Relaxed structures: Zr3InN

In Zr3InN, one N atom in 6 was replaced by C, O or P. All runs used one cell of 30 atoms, in which the atoms and the lattice relaxed.

Zr3InN (Cmcm), relaxed in r2SCAN:
{"group": "Cmcm", "cell": {"a": 3.381, "b": 11.925, "c": 9.201}, "sites": [["In", "4c", 0, 0.2524, 0.75], ["N", "4a", 0, 0, 0], ["Zr", "4c", 0, 0.0361, 0.25], ["Zr", "8f", 0, 0.3789, 0.0366]]}

Zr3InN (Cmcm), relaxed in PBEsol:
{"group": "Cmcm", "cell": {"a": 3.349, "b": 11.817, "c": 9.125}, "sites": [["In", "4c", 0, 0.2525, 0.75], ["N", "4a", 0, 0, 0], ["Zr", "4c", 0, 0.0356, 0.25], ["Zr", "8f", 0, 0.3789, 0.0366]]}

Zr3InN (Cmcm), relaxed in HSE06:
{"group": "Cmcm", "cell": {"a": 3.356, "b": 11.912, "c": 9.196}, "sites": [["In", "4c", 0, 0.2521, 0.75], ["N", "4a", 0, 0, 0], ["Zr", "4c", 0, 0.0357, 0.25], ["Zr", "8f", 0, 0.3798, 0.0353]]}

Zr3InN (Cmcm), relaxed in HSEsol:
{"group": "Cmcm", "cell": {"a": 3.335, "b": 11.816, "c": 9.127}, "sites": [["In", "4c", 0, 0.2522, 0.75], ["N", "4a", 0, 0, 0], ["Zr", "4c", 0, 0.0359, 0.25], ["Zr", "8f", 0, 0.3794, 0.0358]]}

C substituting for N in Zr3InN (Cmcm), 1 in 6, relaxed in r2SCAN:
{"group": "C2/m", "cell": {"a": 11.939, "b": 10.166, "c": 9.216, "beta": 90.1}, "sites": [["C", "2a", 0, 0, 0], ["In", "4i", 0.2478, 0.5, 0.2499], ["In", "8j", 0.2474, 0.1661, 0.2508], ["N", "2c", 0, 0, 0.5], ["N", "4g", 0, 0.333, 0], ["N", "4h", 0, 0.3332, 0.5], ["Zr", "4i", 0.0359, 0, 0.2499], ["Zr", "4i", 0.1203, 0.5, 0.9621], ["Zr", "4i", 0.1209, 0.5, 0.5367], ["Zr", "8j", 0.0366, 0.334, 0.2502], ["Zr", "8j", 0.121, 0.1669, 0.5369], ["Zr", "8j", 0.1224, 0.1684, 0.9623]]}

C substituting for N in Zr3InN (Cmcm), 1 in 6, relaxed in PBEsol:
{"group": "C2/m", "cell": {"a": 11.842, "b": 10.066, "c": 9.136, "beta": 90.12}, "sites": [["C", "2a", 0, 0, 0], ["In", "4i", 0.2475, 0.5, 0.2498], ["In", "8j", 0.2471, 0.166, 0.2509], ["N", "2c", 0, 0, 0.5], ["N", "4g", 0, 0.3331, 0], ["N", "4h", 0, 0.3333, 0.5], ["Zr", "4i", 0.0353, 0, 0.25], ["Zr", "4i", 0.1203, 0.5, 0.9619], ["Zr", "4i", 0.1209, 0.5, 0.5367], ["Zr", "8j", 0.0358, 0.3339, 0.2501], ["Zr", "8j", 0.1209, 0.1669, 0.537], ["Zr", "8j", 0.1225, 0.1686, 0.9623]]}

C substituting for N in Zr3InN (Cmcm), 1 in 6, relaxed in HSE06:
{"group": "C2/m", "cell": {"a": 11.942, "b": 10.096, "c": 9.198, "beta": 90.11}, "sites": [["C", "2a", 0, 0, 0], ["In", "4i", 0.2477, 0.5, 0.2499], ["In", "8j", 0.2473, 0.166, 0.2508], ["N", "2c", 0, 0, 0.5], ["N", "4g", 0, 0.3331, 0], ["N", "4h", 0, 0.3332, 0.5], ["Zr", "4i", 0.0352, 0, 0.2496], ["Zr", "4i", 0.1194, 0.5, 0.9627], ["Zr", "4i", 0.12, 0.5, 0.5359], ["Zr", "8j", 0.0361, 0.3341, 0.2502], ["Zr", "8j", 0.1201, 0.1669, 0.5362], ["Zr", "8j", 0.1216, 0.1685, 0.9631]]}

C substituting for N in Zr3InN (Cmcm), 1 in 6, relaxed in HSEsol:
{"group": "C2/m", "cell": {"a": 11.835, "b": 10.039, "c": 9.129, "beta": 90.11}, "sites": [["C", "2a", 0, 0, 0], ["In", "4i", 0.2478, 0.5, 0.2499], ["In", "8j", 0.2474, 0.166, 0.2508], ["N", "2c", 0, 0, 0.5], ["N", "4g", 0, 0.3331, 0], ["N", "4h", 0, 0.3332, 0.5], ["Zr", "4i", 0.0358, 0, 0.2499], ["Zr", "4i", 0.1198, 0.5, 0.9622], ["Zr", "4i", 0.1205, 0.5, 0.5364], ["Zr", "8j", 0.0365, 0.334, 0.2502], ["Zr", "8j", 0.1205, 0.1669, 0.5366], ["Zr", "8j", 0.1221, 0.1686, 0.9627]]}

O substituting for N in Zr3InN (Cmcm), 1 in 6, relaxed in r2SCAN:
{"group": "C2/m", "cell": {"a": 11.86, "b": 10.166, "c": 9.21, "beta": 90.06}, "sites": [["In", "4i", 0.2491, 0.5, 0.7503], ["In", "8j", 0.248, 0.1662, 0.75], ["N", "2c", 0, 0, 0.5], ["N", "4g", 0, 0.3345, 0], ["N", "4h", 0, 0.3335, 0.5], ["O", "2a", 0, 0, 0], ["Zr", "4i", 0.0361, 0, 0.7466], ["Zr", "4i", 0.1216, 0.5, 0.4641], ["Zr", "4i", 0.122, 0.5, 0.0357], ["Zr", "8j", 0.0365, 0.3338, 0.7496], ["Zr", "8j", 0.1216, 0.1672, 0.464], ["Zr", "8j", 0.1218, 0.1696, 0.0356]]}

O substituting for N in Zr3InN (Cmcm), 1 in 6, relaxed in PBEsol:
{"group": "C2/m", "cell": {"a": 11.759, "b": 10.064, "c": 9.141, "beta": 90.05}, "sites": [["In", "4i", 0.249, 0.5, 0.7502], ["In", "8j", 0.2479, 0.1663, 0.7501], ["N", "2c", 0, 0, 0.5], ["N", "4g", 0, 0.3345, 0], ["N", "4h", 0, 0.3335, 0.5], ["O", "2a", 0, 0, 0], ["Zr", "4i", 0.035, 0, 0.7465], ["Zr", "4i", 0.1216, 0.5, 0.4643], ["Zr", "4i", 0.1221, 0.5, 0.0353], ["Zr", "8j", 0.0355, 0.3337, 0.7496], ["Zr", "8j", 0.1216, 0.1693, 0.0353], ["Zr", "8j", 0.1216, 0.1672, 0.4644]]}

O substituting for N in Zr3InN (Cmcm), 1 in 6, relaxed in HSE06:
{"group": "C2/m", "cell": {"a": 11.858, "b": 10.087, "c": 9.207, "beta": 90.05}, "sites": [["In", "4i", 0.2491, 0.5, 0.7502], ["In", "8j", 0.2479, 0.1663, 0.7501], ["N", "2c", 0, 0, 0.5], ["N", "4g", 0, 0.3344, 0], ["N", "4h", 0, 0.3335, 0.5], ["O", "2a", 0, 0, 0], ["Zr", "4i", 0.0353, 0, 0.7463], ["Zr", "4i", 0.1208, 0.5, 0.4652], ["Zr", "4i", 0.1212, 0.5, 0.0344], ["Zr", "8j", 0.0355, 0.3338, 0.7496], ["Zr", "8j", 0.1207, 0.1672, 0.4652], ["Zr", "8j", 0.1209, 0.1695, 0.0344]]}

O substituting for N in Zr3InN (Cmcm), 1 in 6, relaxed in HSEsol:
{"group": "C2/m", "cell": {"a": 11.751, "b": 10.032, "c": 9.133, "beta": 90.05}, "sites": [["In", "4i", 0.2493, 0.5, 0.7502], ["In", "8j", 0.2482, 0.1664, 0.7501], ["N", "2c", 0, 0, 0.5], ["N", "4g", 0, 0.3344, 0], ["N", "4h", 0, 0.3336, 0.5], ["O", "2a", 0, 0, 0], ["Zr", "4i", 0.0359, 0, 0.7465], ["Zr", "4i", 0.1212, 0.5, 0.4646], ["Zr", "4i", 0.1216, 0.5, 0.0349], ["Zr", "8j", 0.0362, 0.3339, 0.7496], ["Zr", "8j", 0.1211, 0.1692, 0.0349], ["Zr", "8j", 0.1212, 0.1672, 0.4648]]}

P substituting for N in Zr3InN (Cmcm), 1 in 6, relaxed in r2SCAN:
{"group": "C2/m", "cell": {"a": 11.884, "b": 10.354, "c": 9.296, "beta": 90.44}, "sites": [["In", "4i", 0.2481, 0, 0.7515], ["In", "8j", 0.2451, 0.1622, 0.2538], ["N", "2c", 0, 0, 0.5], ["N", "4g", 0, 0.3359, 0], ["N", "4h", 0, 0.334, 0.5], ["P", "2a", 0, 0, 0], ["Zr", "4i", 0.0371, 0, 0.2675], ["Zr", "4i", 0.1204, 0.5, 0.9581], ["Zr", "4i", 0.1216, 0.5, 0.5366], ["Zr", "8j", 0.0397, 0.3388, 0.2532], ["Zr", "8j", 0.1216, 0.1704, 0.5393], ["Zr", "8j", 0.1291, 0.1846, 0.9598]]}

P substituting for N in Zr3InN (Cmcm), 1 in 6, relaxed in PBEsol:
{"group": "C2/m", "cell": {"a": 11.781, "b": 10.249, "c": 9.224, "beta": 90.47}, "sites": [["In", "4i", 0.2483, 0, 0.7521], ["In", "8j", 0.2448, 0.1624, 0.2542], ["N", "2c", 0, 0, 0.5], ["N", "4g", 0, 0.3368, 0], ["N", "4h", 0, 0.3343, 0.5], ["P", "2a", 0, 0, 0], ["Zr", "4i", 0.0367, 0, 0.2673], ["Zr", "4i", 0.1206, 0.5, 0.9578], ["Zr", "4i", 0.1216, 0.5, 0.5362], ["Zr", "8j", 0.0384, 0.3381, 0.2528], ["Zr", "8j", 0.1213, 0.1701, 0.5391], ["Zr", "8j", 0.1293, 0.1851, 0.9602]]}

P substituting for N in Zr3InN (Cmcm), 1 in 6, relaxed in HSE06:
{"group": "C2/m", "cell": {"a": 11.883, "b": 10.287, "c": 9.276, "beta": 90.4}, "sites": [["In", "4i", 0.2479, 0, 0.7512], ["In", "8j", 0.2449, 0.1623, 0.2538], ["N", "2c", 0, 0, 0.5], ["N", "4g", 0, 0.336, 0], ["N", "4h", 0, 0.3341, 0.5], ["P", "2a", 0, 0, 0], ["Zr", "4i", 0.0362, 0, 0.2672], ["Zr", "4i", 0.1196, 0.5, 0.9586], ["Zr", "4i", 0.1208, 0.5, 0.5362], ["Zr", "8j", 0.0392, 0.3393, 0.2533], ["Zr", "8j", 0.1206, 0.1705, 0.5384], ["Zr", "8j", 0.1284, 0.1849, 0.9607]]}

P substituting for N in Zr3InN (Cmcm), 1 in 6, relaxed in HSEsol:
{"group": "C2/m", "cell": {"a": 11.775, "b": 10.229, "c": 9.205, "beta": 90.41}, "sites": [["In", "4i", 0.2477, 0, 0.7514], ["In", "8j", 0.245, 0.1622, 0.2539], ["N", "2c", 0, 0, 0.5], ["N", "4g", 0, 0.3361, 0], ["N", "4h", 0, 0.3342, 0.5], ["P", "2a", 0, 0, 0], ["Zr", "4i", 0.0369, 0, 0.2672], ["Zr", "4i", 0.1201, 0.5, 0.9582], ["Zr", "4i", 0.1212, 0.5, 0.5366], ["Zr", "8j", 0.0397, 0.339, 0.2531], ["Zr", "8j", 0.121, 0.1704, 0.539], ["Zr", "8j", 0.1289, 0.1848, 0.9602]]}
